Relaxed structures: CoSn2 with Zn on 3 of 8 Co sites

The cell and atoms relaxed within their starting symmetry. The learned potential PET-MAD chose the sites of any additives.

The crystal (Co5Sn16Zn3), relaxed in r2SCAN:
{"group": "I422", "cell": {"a": 9.25, "c": 11.309}, "sites": [["Co", "2b", 0, 0, 0.5], ["Co", "4c", 0, 0.5, 0], ["Co", "4d", 0, 0.5, 0.25], ["Sn", "16k", 0.0855, 0.2684, 0.8731], ["Sn", "16k", 0.0879, 0.2642, 0.3826], ["Zn", "2a", 0, 0, 0], ["Zn", "4e", 0, 0, 0.2616]]}
